Trigonal FrRb2Ag3P2 from first principles

This crystal was derived from FrRb2Ag3Sb2 (R-3m; itself a constructed crystal) by replacing Sb by P.

How was it computed?
The geometry is from HSE06 (our DFT code, 480 eV cutoff) under symmetry constraints. Values from r2SCAN (our DFT code), the machine-learned potential PET-MAD-S 1.6 and MS0 (VASP) follow a separate relaxation.

Computing times, on virtual CPUs of a shared AMD EPYC server
Method | k-points | One run
HSE06 (our DFT code) | 5×5×5 | 41 s on 6 CPUs
r2SCAN (our DFT code) | 5×5×5 | 47 s on 1 CPU
MS0 (VASP) | 5×5×5 | not given
MS2 (VASP) | 5×5×5 | not given
B1WC (VASP) | 3×3×3 | not given
PET-MAD-S 1.6 | n/a | under 1 s on 1 CPU
One run is the wall time to compute the 8-atom cell from scratch, at fixed geometry with those k-points, plus any analysis of its bands, orbitals and charges, which differs between methods. Semilocal runs correct the energies, forces and stresses of B1WC (VASP) for a coarse k-mesh, and a single run's time leaves them out.

The formation energy's elemental references include orthorhombic P. MS0 is the first meta-GGA “made simple”. MS0 typically makes a semiconductor's gap 0.6 eV too narrow.

What does the calculation predict?
Property | Method and value
Band gap (eV) | HSE06 gives 2.00, r2SCAN gives 1.63, MS0 gives 1.63
Formation energy (eV/atom) | HSE06 gives −0.348, r2SCAN gives −0.404, PET-MAD-S 1.6 gives −0.395, MS0 gives −0.362
Volume per atom (Å³) | HSE06 gives 30.58, r2SCAN gives 29.87, PET-MAD-S 1.6 gives 30.32, MS0 gives 30.12
Bulk modulus (GPa) | PET-MAD-S 1.6 gives 24
Harmonic-mean electron mass (m_e) | r2SCAN gives 0.332, MS0 gives 0.337
Shear modulus (GPa) | PET-MAD-S 1.6 gives 10
Debye temperature from elasticity (K) | PET-MAD-S 1.6 gives 143
Highest TO phonon at Γ (cm⁻¹) | HSE06 gives 301, r2SCAN gives 302, PET-MAD-S 1.6 gives 303

What is known of its stability?
At 0 K, HSE06 finds no imaginary vibration at the zone centre.

Where are the atoms?
data_FrRb2Ag3P2
_symmetry_space_group_name_H-M 'R-3m'
_symmetry_Int_Tables_number 166
_cell_length_a 6.292
_cell_length_b 6.292
_cell_length_c 21.412
_cell_angle_alpha 90
_cell_angle_beta 90
_cell_angle_gamma 120
loop_
_atom_site_label
_atom_site_fract_x
_atom_site_fract_y
_atom_site_fract_z
Rb1 0 0 0.4067
Ag1 0 0.5 0.5
P1 0 0 0.2438
Fr1 0 0 0